Relaxed structures: amorphous SiO2/HfO2 with an oxide layer of 75% Sc and 25% W

Each slab has the added oxide between SiO2 below and HfO2 above. Learned potentials melted, quenched and relaxed it. DFT then relaxed only its middle, for up to 12 steps.

A slab (Hf24O111Sc6Si24W2), relaxed in r2SCAN:
167
Lattice="10.5 0 0 0 10.5 0 0 0 29" pbc="T T F"
O 3.506 0.895 5.076
O 6.03 0.002 5.203
O 0.724 1.404 5.226
O 8.492 1.073 5.304
O 3.828 8.836 5.515
Si 4.524 10.298 5.739
Si 2.151 1.126 5.959
Si 7.138 0.727 6.149
Si 9.848 1.529 6.083
O 7.426 4.479 6.132
O 1.508 7.546 6.076
O 4.62 3.964 6.188
O 1.972 4.996 6.285
O 9.909 5.659 6.366
O 9.697 3.078 6.49
Si 2.565 8.672 6.559
O 6.497 2.115 6.719
O 1.912 10.171 6.681
Si 6.124 3.7 6.791
Si 8.919 4.444 6.838
Si 0.924 6.165 6.75
O 2.488 2.455 6.855
Si 3.104 3.962 6.855
O 7.571 10.186 7.332
O 4.598 0.019 7.377
O 9.974 0.565 7.396
O 3.237 8.404 8.034
Si 8.942 10.105 8.214
O 6.092 4.233 8.334
O 3.309 4.565 8.32
O 0.801 6.593 8.319
O 9.435 8.549 8.449
O 8.658 4.427 8.457
Si 4.135 9.627 8.662
Si 7.347 4.081 9.348
Si 10.375 7.515 9.304
O 5.39 9.231 9.594
O 8.719 0.189 9.682
O 3.11 10.421 9.653
O 2.892 2.444 9.75
O 7.501 2.543 9.775
Si 3.237 4.007 9.822
O 0.998 8.246 10.238
O 1.907 4.742 10.39
O 9.412 6.698 10.36
Si 2.462 1.115 10.511
Si 7.985 1.275 10.619
O 4.548 4.19 10.742
O 7.018 4.965 10.666
O 0.886 1.001 10.824
O 6.633 0.562 11.145
Si 6.029 9.573 11.056
O 6.938 8.403 11.617
Si 5.773 4.688 11.699
O 9.017 1.712 11.765
Si 1.311 8.074 11.816
Si 1.597 5.115 11.903
O 3.179 1.149 12.025
Si 9.555 6.502 11.98
Si 0.029 1.317 12.219
O 0.016 5.185 12.198
O 2.144 6.674 12.19
O 4.854 9.569 12.239
O 2.268 9.24 12.265
O 10.382 7.806 12.53
O 5.222 5.945 12.565
O 6.312 3.631 12.83
Si 3.451 10.2 12.757
O 2.635 4.347 12.862
O 0.77 2.558 12.953
O 8.301 6.28 12.97
Sc 5.938 7.715 13.19
O 0.043 0.117 13.262
Hf 2.448 2.517 14.05
Sc 3.318 5.95 14.029
O 4.08 7.743 14.019
O 4.433 2.65 14.193
O 3.337 0.016 14.318
Si 8.177 6.225 14.631
W 5.825 3.742 14.71
O 7.064 7.387 14.88
O 7.473 4.791 14.96
O 8.486 9.613 15.026
O 4.704 5.041 15.246
O 1.327 8.811 15.225
Sc 10.443 10.483 15.212
O 2.023 4.116 15.255
O 9.559 6.509 15.413
Hf 3.313 8.818 15.55
O 5.511 9.321 15.567
O 1.524 1.568 15.655
O 9.382 1.734 15.838
O 2.57 6.764 15.978
O 6.139 2.74 16.131
Sc 0.26 3.263 16.091
W 7.193 9.191 16.16
Hf 0.509 7.406 16.523
Hf 2.877 4.973 17.089
O 10.389 9.385 17.149
O 7.281 0.146 17.23
O 3.43 3.019 17.255
O 0.721 5.12 17.292
O 3.297 9.693 17.325
Sc 2.807 1.158 17.38
O 7.57 7.988 17.468
Hf 8.666 1.589 17.714
O 10.443 2.749 17.907
O 4.79 4.967 17.902
Hf 5.33 2.922 18.24
O 7.433 3.022 18.289
O 0.688 7.436 18.522
O 4.582 1.085 18.605
O 4.349 7.698 18.707
O 1.654 0.757 18.892
O 2.547 5.725 18.968
Hf 0.471 9.447 19.116
O 9.574 0.708 19.23
O 9.024 6.16 19.261
Hf 4.153 9.558 19.314
Hf 0.499 5.456 19.365
Hf 7.639 7.853 19.491
Sc 7.709 4.644 19.616
Hf 4.48 5.971 19.612
O 6.468 6.295 19.701
Hf 0.517 2.166 19.765
O 1.869 3.588 19.974
O 5.683 3.812 20.013
O 2.332 9.056 20.049
O 6.038 9.08 20.022
O 9.573 3.756 20.065
O 9.335 8.777 20.062
O 0.607 5.131 21.662
O 4.092 5.132 21.662
O 7.596 5.131 21.658
O 0.605 10.382 21.666
O 4.101 10.38 21.67
O 7.604 10.381 21.672
O 0.606 2.605 21.864
O 4.103 2.604 21.863
O 7.608 2.606 21.86
O 0.6 7.856 21.857
O 4.099 7.855 21.863
O 7.601 7.855 21.854
Hf 5.853 3.721 22.144
Hf 9.357 3.72 22.147
Hf 9.352 8.973 22.15
Hf 2.354 3.722 22.15
Hf 2.35 8.973 22.151
Hf 5.851 8.972 22.154
Hf 0.6 6.386 23.247
Hf 4.097 6.383 23.247
Hf 7.599 6.385 23.243
Hf 0.606 1.133 23.254
Hf 4.105 1.135 23.253
Hf 7.606 1.138 23.253
O 2.35 5.093 23.624
O 5.847 5.092 23.613
O 9.35 5.094 23.614
O 2.352 10.341 23.625
O 5.854 10.342 23.627
O 9.359 10.342 23.623
O 2.356 2.284 23.681
O 5.857 2.285 23.673
O 9.355 2.285 23.68
O 2.346 7.535 23.677
O 5.852 7.532 23.675
O 9.347 7.534 23.674

A slab (Hf24O111Sc6Si24W2), relaxed in r2SCAN:
167
Lattice="10.5 0 0 0 10.5 0 0 0 29" pbc="T T F"
O 3.889 1.062 5.25
O 4.682 3.587 5.166
O 5.248 6.187 5.243
O 7.399 4.626 5.278
O 4.439 8.883 5.34
O 2.062 2.992 5.602
O 0.279 1.008 5.682
Si 5.783 4.693 5.661
Si 3.622 2.554 5.889
O 9.86 3.636 5.854
O 8.658 9.953 5.939
O 9.553 6.292 6.012
Si 5.192 7.603 6.038
Si 4.602 10.347 6.047
O 6.201 0.14 6.215
Si 0.587 2.57 6.174
Si 8.778 4.847 6.178
O 6.732 8.081 6.315
O 0.325 8.695 6.449
Si 10.162 10.208 6.48
Si 7.301 9.563 6.717
Si 10.303 7.266 7.103
O 5.727 4.439 7.253
O 4.367 7.405 7.408
O 3.867 2.398 7.508
O 4.069 10.345 7.592
O 8.222 4.952 7.725
O 1.017 6.368 7.719
O 0.714 2.523 7.79
O 10.142 0.188 8.034
O 9.318 7.638 8.347
O 7.586 9.566 8.32
Si 6.739 4.906 8.411
Si 4.22 1.172 8.534
Si 10.347 1.604 8.801
O 5.907 1.43 8.895
Si 4.479 6.776 8.881
O 6.005 6.185 8.975
O 8.732 2.021 9.108
O 3.204 5.772 9.119
Si 1.595 6.179 9.262
Si 8.464 8.629 9.32
O 6.823 3.833 9.595
Si 7.158 2.166 9.692
O 3.596 1.348 9.993
O 1.723 7.625 9.982
O 4.711 7.878 10.031
O 0.727 1.494 10.108
O 0.61 5.223 10.17
O 7.472 7.829 10.313
O 9.42 9.494 10.315
Si 6.026 7.535 10.983
O 3.058 9.639 10.979
O 7.096 2.167 11.293
Si 2.322 8.268 11.349
Si 3.401 0.622 11.444
Si 0.72 1.782 11.7
Si 10.436 4.847 11.673
O 5.809 6.081 11.667
Si 9.993 9.638 11.816
Sc 6.923 4.122 11.855
O 8.798 4.879 11.934
O 0.37 3.305 11.98
O 0.938 8.875 12.042
O 5.801 8.671 12.148
O 2.218 1.42 12.203
O 10.167 0.681 12.274
O 4.637 0.524 12.499
O 2.982 7.35 12.465
O 0.514 5.872 12.751
O 9.215 8.72 12.856
Si 5.328 9.769 13.267
Sc 4.813 6.916 13.513
Sc 0.506 7.564 13.687
O 6.661 4.236 13.822
O 6.987 6.95 13.861
O 6.581 10.099 14.243
O 4.453 8.894 14.337
Hf 8.344 5.351 14.381
Hf 7.976 8.537 14.484
O 9.473 7.027 14.815
O 9.501 3.773 14.923
O 4.518 5.955 15.106
O 1.135 9.01 15.134
O 9.158 10.077 15.264
Sc 5.619 4.528 15.679
O 3.862 3.314 15.88
Si 9.323 2.635 16.024
O 0.061 1.501 16.111
O 7.856 1.988 16.135
O 7.429 5.392 16.134
Sc 5.46 9.46 16.183
O 7.206 8.26 16.311
W 0.113 9.902 16.275
O 3.951 0.679 16.648
W 3.879 2.304 17.309
O 9.956 8.599 17.358
O 1.398 0 17.628
O 5.708 2.83 17.604
O 9.509 3.201 17.611
O 6.12 0.071 17.726
Hf 7.258 6.782 17.736
O 5.169 8.189 17.703
O 2.097 2.655 17.829
O 5.505 5.556 17.848
O 2.233 8.057 17.911
O 2.163 5.515 17.968
O 9.171 0.457 18.056
Hf 7.399 1.545 18.061
O 9.15 6.039 18.055
Hf 0.366 1.689 18.329
Sc 0.536 6.907 18.291
Hf 3.774 6.833 18.36
O 3.954 3.101 19.215
O 7.495 8.311 19.153
O 7.496 3.101 19.398
Hf 2.137 4.184 19.441
Hf 5.725 4.209 19.405
Hf 9.168 4.454 19.366
Hf 9.15 9.438 19.446
Hf 2.17 9.465 19.401
Hf 5.576 9.489 19.413
O 3.899 0.23 19.713
O 0.363 3.136 19.724
O 0.362 8.342 19.715
O 7.322 5.589 19.802
O 3.889 8.2 19.844
O 7.361 0.308 19.906
O 0.482 0.388 19.919
O 3.912 5.504 19.925
O 0.424 5.595 19.892
O 2.147 4.426 21.527
O 5.646 4.426 21.527
O 9.141 4.428 21.53
O 2.157 9.676 21.524
O 5.658 9.676 21.528
O 9.152 9.678 21.524
O 2.149 1.705 21.717
O 5.651 1.704 21.724
O 9.15 1.708 21.721
O 2.151 6.955 21.721
O 5.653 6.955 21.724
O 9.152 6.955 21.722
Hf 0.4 0.593 22.003
Hf 3.9 0.591 22.007
Hf 7.401 0.591 22.011
Hf 0.4 5.842 22.01
Hf 3.901 5.842 22.008
Hf 7.4 5.84 22.012
Hf 2.147 3.177 23.111
Hf 5.647 3.179 23.113
Hf 9.147 3.178 23.114
Hf 2.154 8.429 23.109
Hf 5.655 8.429 23.114
Hf 9.154 8.429 23.111
O 0.399 2.03 23.534
O 3.895 2.034 23.533
O 7.399 2.031 23.538
O 0.393 4.473 23.484
O 3.896 4.476 23.485
O 7.39 4.473 23.488
O 0.404 7.283 23.538
O 3.902 7.285 23.533
O 7.404 7.281 23.539
O 0.403 9.725 23.477
O 3.905 9.727 23.485
O 7.406 9.725 23.487

A slab (Hf24O111Sc6Si24W2), relaxed in r2SCAN:
167
Lattice="10.5 0 0 0 10.5 0 0 0 29" pbc="T T F"
O 6.951 3.549 5.105
O 6.337 0.711 5.174
O 8.089 6.135 5.43
O 4.456 2.57 5.475
O 9.718 8.455 5.487
Si 6.037 2.273 5.616
O 1.895 8.942 5.639
O 7.079 8.586 5.657
O 0.237 0.528 5.781
Si 8.378 7.651 6.022
O 2.039 2.406 6.112
Si 7.242 4.876 6.077
Si 0.393 9.435 6.08
O 4.548 9.423 6.146
Si 6.135 9.835 6.096
O 3.613 6.975 6.166
O 5.799 5.492 6.47
Si 3.227 8.515 6.494
O 9.952 2.892 6.602
Si 0.662 1.818 6.688
Si 3.451 2.865 6.731
O 3.433 4.455 7.013
Si 4.321 5.8 7.037
O 6.229 2.314 7.214
O 8.01 4.345 7.421
O 8.595 7.397 7.61
O 6.647 10.227 7.593
O 0.296 9.447 7.694
Si 8.977 3.139 7.885
O 3.767 2.085 8.148
O 2.76 8.645 8.068
Si 6.831 1.205 8.214
O 0.946 1.65 8.298
O 8.358 1.677 8.316
O 4.397 6.359 8.533
Si 1.286 8.733 8.755
O 0.512 7.299 8.932
Si 9.379 7.277 8.983
O 9.876 3.562 9.165
O 5.941 1.523 9.523
Si 4.599 2.426 9.59
Si 0.618 2.603 9.595
O 4.934 4.024 9.63
O 9.097 8.719 9.601
Si 4.605 5.587 9.937
O 8.613 6.175 9.896
O 1.775 3.592 10.154
O 1.268 9.541 10.167
O 5.919 6.297 10.62
O 7.056 9.934 10.611
O 0.23 1.535 10.738
O 3.201 5.712 10.76
Si 8.38 9.154 10.921
O 4.057 2.074 11.112
Si 7.494 6.213 11.08
Si 0.458 0.028 11.225
Si 2.131 4.627 11.389
O 4.094 8.948 11.427
O 9.526 9.945 11.721
O 7.768 7.776 11.774
Sc 5.874 9.259 11.984
O 0.742 5.146 12.05
O 7.672 5.059 12.134
O 1.399 10.474 12.508
Si 4.078 2.737 12.649
O 2.96 3.914 12.57
Hf 2.712 9.045 12.7
O 6.253 0.57 12.864
O 5.472 3.311 13.221
O 2.116 7.288 13.167
Si 0.003 5.243 13.527
O 9.497 6.523 13.598
O 3.384 1.7 13.715
Sc 7.272 4.03 13.768
O 9.707 3.899 13.934
O 6.436 8.819 13.922
O 8.018 1.952 14.165
O 8.818 9.623 14.244
W 7.296 0.289 14.265
Hf 7.934 7.482 14.317
O 3.459 9.729 14.444
O 6.541 5.915 14.582
O 1.13 5.493 14.706
Si 1.908 6.917 14.744
Si 2.805 0.722 14.841
O 1.179 0.625 15.098
O 3.4 6.81 15.385
O 1.011 8.13 15.369
Sc 9.382 2.729 15.583
O 6.202 0.414 15.65
Hf 10.404 9.721 15.78
O 7.921 3.986 15.981
Hf 5.078 5.93 15.96
O 8.536 7.91 16.133
O 3.484 0.902 16.305
Sc 4.83 9.472 16.284
O 8.963 0.632 16.387
O 5.745 7.693 16.502
O 3.735 4.317 16.574
O 9.757 3 17.543
O 0.861 9.933 17.619
O 1.205 5.371 17.728
O 6.309 5.571 17.681
Hf 7.448 7.689 17.818
O 6.438 9.645 17.818
O 6.977 2.383 18.049
Hf 8.02 4.175 18.047
O 3.775 9.343 17.991
Hf 2.658 0.55 18.135
Hf 7.886 0.58 18.147
O 1.994 2.635 18.059
W 2.757 4.446 18.07
O 8.808 6.202 18.39
O 3.582 6.137 18.505
O 8.768 9.052 18.643
O 4.161 0.96 19.338
Hf 0.189 2.576 19.323
O 4.12 3.904 19.317
O 9.434 0.93 19.392
Hf 0.053 5.846 19.392
Hf 0.013 9.565 19.433
Sc 5.543 2.397 19.522
Hf 5.283 5.736 19.476
Sc 5.231 9.668 19.459
O 9.395 4.112 19.689
O 6.257 7.594 19.679
O 0.839 7.707 19.816
O 6.666 0.624 19.947
O 1.412 0.657 19.868
O 1.45 4.292 19.926
O 6.655 4.25 19.895
O 0.151 2.45 21.55
O 5.399 2.451 21.557
O 0.151 5.951 21.551
O 5.4 5.95 21.557
O 0.151 9.45 21.552
O 5.401 9.45 21.556
O 2.679 9.446 21.748
O 2.678 2.445 21.752
O 7.926 2.446 21.752
O 2.678 5.946 21.75
O 7.927 5.947 21.752
O 7.928 9.445 21.753
Hf 1.566 0.695 22.036
Hf 6.815 0.695 22.041
Hf 1.565 4.196 22.035
Hf 6.814 4.196 22.041
Hf 1.565 7.695 22.035
Hf 6.814 7.696 22.041
Hf 4.151 2.444 23.142
Hf 9.403 2.445 23.136
Hf 4.15 5.945 23.141
Hf 9.402 5.945 23.137
Hf 4.15 9.444 23.14
Hf 9.403 9.444 23.139
O 0.198 0.699 23.509
O 5.446 0.697 23.513
O 0.198 4.197 23.507
O 5.446 4.197 23.515
O 0.198 7.698 23.509
O 5.446 7.698 23.515
O 3.006 0.695 23.563
O 8.258 0.695 23.564
O 3.005 4.196 23.563
O 8.258 4.196 23.563
O 3.005 7.695 23.562
O 8.257 7.695 23.565

A slab (Hf24O111Sc6Si24W2), relaxed in r2SCAN:
167
Lattice="10.5 0 0 0 10.5 0 0 0 29" pbc="T T F"
O 7.549 8.555 5.245
O 9.002 6.321 5.426
O 10.416 8.448 5.382
O 5.518 10.246 5.589
O 6.22 2.295 5.777
Si 8.935 7.883 5.786
O 3.552 1.296 5.887
O 8.865 1.651 5.97
O 2.024 6.709 6.039
O 2.268 9.375 5.998
O 0.997 1.225 6.115
O 8.237 4.099 6.236
O 0.493 4.634 6.185
Si 5.123 1.172 6.267
Si 1.264 8.144 6.286
Si 6.49 9.203 6.324
Si 2.34 0.419 6.521
Si 7.66 2.62 6.489
Si 9.44 5.14 6.455
Si 10.136 1.412 6.94
Si 1.809 5.321 6.905
O 3.163 4.462 7.208
O 5.609 8.139 7.179
O 8.773 8.165 7.395
O 7.305 10.165 7.372
O 9.89 0.076 7.818
O 0.75 8.021 7.835
O 5.156 1.197 7.905
O 9.471 5.821 7.932
O 10.246 2.674 7.968
O 2.434 0.303 8.131
O 7.465 2.416 8.093
Si 8.641 9.618 8.097
O 1.423 5.681 8.458
O 5.323 3.706 8.605
Si 4.047 4.688 8.6
O 4.529 6.225 8.611
Si 0.167 6.698 8.631
Si 5.025 7.752 8.655
Si 6.013 2.256 8.802
O 3.753 8.69 9.072
Si 2.987 10.131 9.508
Si 10.346 2.666 9.63
O 3.183 3.919 9.74
O 6.232 7.74 9.739
O 8.244 9.846 9.684
O 1.299 2.142 10.049
O 3.63 1.035 10.142
O 6.489 1.488 10.129
O 10.294 7.053 10.121
O 9.217 1.663 10.158
Si 7.929 0.765 10.434
Si 2.836 2.47 10.442
O 10.086 4.011 10.556
O 1.94 9.609 10.651
Si 6.639 7.863 11.302
O 8.248 7.88 11.519
Si 9.736 7.293 11.606
O 5.973 9.213 11.866
O 3.126 2.801 11.96
O 7.79 0.799 12.067
Si 1.788 8.937 12.146
Si 9.896 4.24 12.167
O 6.105 6.679 12.295
O 0.256 8.325 12.313
O 9.521 5.841 12.391
O 2.824 7.733 12.352
O 6.085 3.049 12.481
Si 7.433 2.248 12.846
O 8.679 3.304 12.761
O 0.701 3.93 13.076
Sc 4.365 7.032 13.322
O 1.991 10.106 13.288
Hf 4.344 2.851 13.479
O 4.424 0.746 13.598
Hf 6.16 10.009 13.681
O 3.14 4.596 14.122
O 7.055 1.458 14.216
Si 2.916 0.467 14.312
Sc 7.27 6.453 14.292
O 2.515 2.063 14.447
O 7.519 8.472 14.357
O 4.773 8.617 14.408
O 5.443 5.951 14.729
W 1.512 3.937 14.839
O 9.331 0.085 15.112
O 0.206 2.619 15.311
O 0.6 5.405 15.259
O 5.042 3.104 15.404
O 6.125 10.256 15.743
O 3.142 10.297 15.753
Sc 4.294 4.934 16.032
O 8.2 6.172 16.035
W 9.548 1.48 16.166
Sc 6.37 1.818 16.152
O 8.224 2.704 16.279
Hf 7.919 9.071 16.278
Hf 4.581 9.078 16.511
O 2.355 4.025 16.587
Sc 10.015 6.162 16.902
O 3.711 7.23 16.87
O 6.433 8.129 17.227
O 8.079 0.422 17.258
O 9.438 8.251 17.261
O 0.225 1.017 17.478
O 5.509 4.876 17.495
O 10.473 4.289 17.835
O 5.591 1.022 17.88
Sc 7.006 6.17 18.074
O 1.104 7.326 18.095
O 3.709 9.411 18.483
Hf 2.954 7.417 18.661
Hf 1.902 4.083 18.797
O 7.462 4.234 18.819
O 8.973 6.302 18.898
O 3.393 5.453 19.035
O 3.567 2.705 19.111
Hf 7.355 0.711 19.17
Hf 9.991 8.075 19.246
Hf 4.391 0.744 19.404
Hf 5.287 4.17 19.36
Hf 10.458 0.776 19.452
O 8.865 2.081 19.479
Hf 9.315 4.209 19.468
O 8.908 9.819 19.461
O 6.037 2.259 19.949
O 0.915 2.55 19.857
O 0.848 5.489 19.923
O 6.006 5.993 19.881
O 0.939 9.483 19.854
O 6.025 9.921 19.893
O 4.779 0.709 21.521
O 10.029 0.707 21.513
O 4.773 4.212 21.523
O 10.026 4.215 21.513
O 4.775 7.709 21.522
O 10.026 7.708 21.513
O 2.056 0.704 21.712
O 7.303 0.707 21.714
O 2.053 4.204 21.715
O 7.3 4.208 21.718
O 2.053 7.704 21.717
O 7.302 7.707 21.718
Hf 0.943 2.453 21.997
Hf 6.19 2.456 22.006
Hf 0.94 5.954 22
Hf 6.188 5.958 22.008
Hf 0.943 9.453 21.997
Hf 6.191 9.457 22.006
Hf 3.526 0.703 23.104
Hf 8.78 0.705 23.098
Hf 3.524 4.203 23.107
Hf 8.778 4.207 23.1
Hf 3.525 7.703 23.107
Hf 8.779 7.705 23.102
O 2.379 2.452 23.528
O 4.821 2.457 23.478
O 7.634 2.456 23.528
O 10.073 2.459 23.467
O 2.378 5.951 23.53
O 4.819 5.958 23.481
O 7.631 5.957 23.531
O 10.072 5.959 23.474
O 2.379 9.455 23.528
O 4.821 9.456 23.478
O 7.633 9.458 23.529
O 10.073 9.455 23.469

A slab (Hf24O111Sc6Si24W2), relaxed in r2SCAN:
167
Lattice="10.5 0 0 0 10.5 0 0 0 29" pbc="T T F"
O 5.884 4.93 5.14
O 6.747 2.186 5.226
O 7.482 9.965 5.293
O 4.007 6.961 5.425
O 6.456 7.503 5.438
O 4.28 2.982 5.589
O 2.08 8.963 5.633
O 2.395 1.121 5.708
Si 5.82 3.424 5.796
O 1.711 3.65 5.793
O 1.597 6.34 5.762
Si 5.43 6.338 5.868
Si 7.099 0.85 6.093
Si 2.645 7.499 6.114
Si 7.484 8.54 6.104
Si 2.865 2.581 6.229
O 9.919 5.189 6.212
O 8.898 7.745 6.151
Si 1.023 4.974 6.404
Si 1.762 10.338 6.463
O 0.201 0.15 6.793
O 5.765 0.5 6.993
Si 9.241 6.435 7.041
O 8.332 1.097 7.113
O 6.34 3.605 7.337
O 5.428 6.012 7.483
O 7.943 5.783 7.733
O 2.886 7.628 7.719
O 7.07 8.876 7.652
O 3.097 2.569 7.829
Si 9.657 0.679 7.923
O 2.472 10.2 7.907
O 1.308 4.886 8.006
Si 6.574 5.019 8.12
O 10.321 6.966 8.163
Si 6.027 9.979 8.243
Si 3.154 8.936 8.641
O 10.076 2.051 8.717
O 4.735 9.194 8.771
O 9.324 10.083 9.079
Si 0.46 5.78 9.151
Si 3.176 2.51 9.434
O 6.772 0.175 9.473
O 10.146 4.495 9.75
O 6.405 4.822 9.664
Si 0.106 2.933 9.951
O 4.027 1.257 10.062
O 1.68 2.604 10.06
O 3.93 3.812 10.071
O 2.709 8.7 10.143
Si 8.092 10.032 10.151
O 0.834 6.593 10.533
O 7.83 8.5 10.616
Si 6.736 4.636 11.205
O 9.904 2.535 11.347
O 8.343 0.516 11.396
O 7.338 3.153 11.409
O 7.583 5.921 11.641
Si 4.329 0.955 11.684
Si 3.97 3.902 11.698
Si 2.654 9.029 11.722
Si 8.46 2.057 11.872
Si 7.899 7.5 11.898
Si 0.48 7.342 11.955
O 1.064 8.854 12.047
O 3.034 0.041 12.083
O 5.314 4.852 12.059
O 5.633 0.205 12.248
O 2.619 4.476 12.267
O 9.436 7.453 12.339
O 4.256 2.445 12.358
O 3.444 7.921 12.63
O 6.853 7.995 13.033
O 1.147 6.652 13.268
O 8.351 1.959 13.472
Sc 5.189 6.853 13.626
O 10.454 3.731 13.872
Sc 1.668 4.871 13.881
Sc 6.202 9.868 14.002
O 3.481 5.841 14.48
Hf 2.483 7.837 14.62
O 4.843 8.471 14.707
O 10.46 0.989 14.838
W 9.564 2.552 14.844
O 2.559 9.776 14.972
O 7.848 10.134 15.348
O 5.246 0.452 15.386
O 5.934 6.077 15.373
O 1.103 5.777 15.745
O 0.492 8.248 15.712
O 7.944 2.98 15.788
O 8.868 5.934 15.796
Sc 6.057 2.009 16.158
Hf 1.096 10.418 16.239
O 4.615 3.468 16.425
O 10.34 3 16.457
Hf 4.068 5.594 16.469
O 3.307 7.459 16.47
Sc 4.235 9.454 16.543
W 10.381 6.737 16.621
Hf 7.207 6.567 16.791
Hf 8.157 9.893 17.193
O 8.811 7.9 17.279
O 6.41 8.606 17.328
O 1.847 1.528 17.395
O 2.338 9.51 17.452
O 7.376 1.341 17.701
O 2.711 4.678 17.718
O 7.312 4.765 17.727
O 10.094 10.48 17.689
Hf 8.887 3.478 17.788
O 4.732 1.093 17.914
Hf 3.399 2.755 17.951
O 5.285 6.191 18.034
O 10.062 5.115 18.051
O 0.744 7.254 18.167
O 4.202 8.704 18.959
Hf 2.241 8.367 19.085
Hf 0.798 1.301 19.213
O 9.753 2.442 19.215
Sc 1.255 5.003 19.18
Hf 6.145 1.465 19.312
Hf 6.018 8.264 19.321
O 4.801 3.212 19.359
Hf 6.089 4.801 19.359
O 2.008 2.957 19.64
O 7.304 3.144 19.744
O 6.993 10.044 19.668
O 7.087 6.591 19.817
O 2.393 6.485 19.883
O 1.833 10.143 19.887
O 0.809 1.335 21.446
O 6.06 1.332 21.448
O 6.056 4.821 21.45
O 0.807 8.32 21.445
O 6.058 8.322 21.443
O 0.805 4.822 21.456
O 3.334 1.325 21.637
O 8.584 1.328 21.644
O 3.33 4.821 21.65
O 3.33 8.319 21.634
O 8.581 8.326 21.641
O 8.581 4.825 21.653
Hf 2.214 3.072 21.936
Hf 7.465 3.076 21.938
Hf 2.213 6.569 21.935
Hf 7.466 6.574 21.932
Hf 2.218 10.072 21.923
Hf 7.468 10.076 21.931
Hf 4.8 1.321 23.027
Hf 10.053 1.326 23.03
Hf 4.801 4.82 23.032
Hf 10.049 4.824 23.039
Hf 4.798 8.319 23.022
Hf 10.05 8.325 23.028
O 0.842 3.071 23.409
O 6.089 3.074 23.407
O 0.84 6.576 23.407
O 6.089 6.573 23.399
O 0.841 10.076 23.39
O 3.651 10.07 23.448
O 6.089 10.073 23.395
O 3.65 3.067 23.462
O 8.902 3.074 23.466
O 3.651 6.575 23.458
O 8.9 6.58 23.46
O 8.902 10.075 23.459
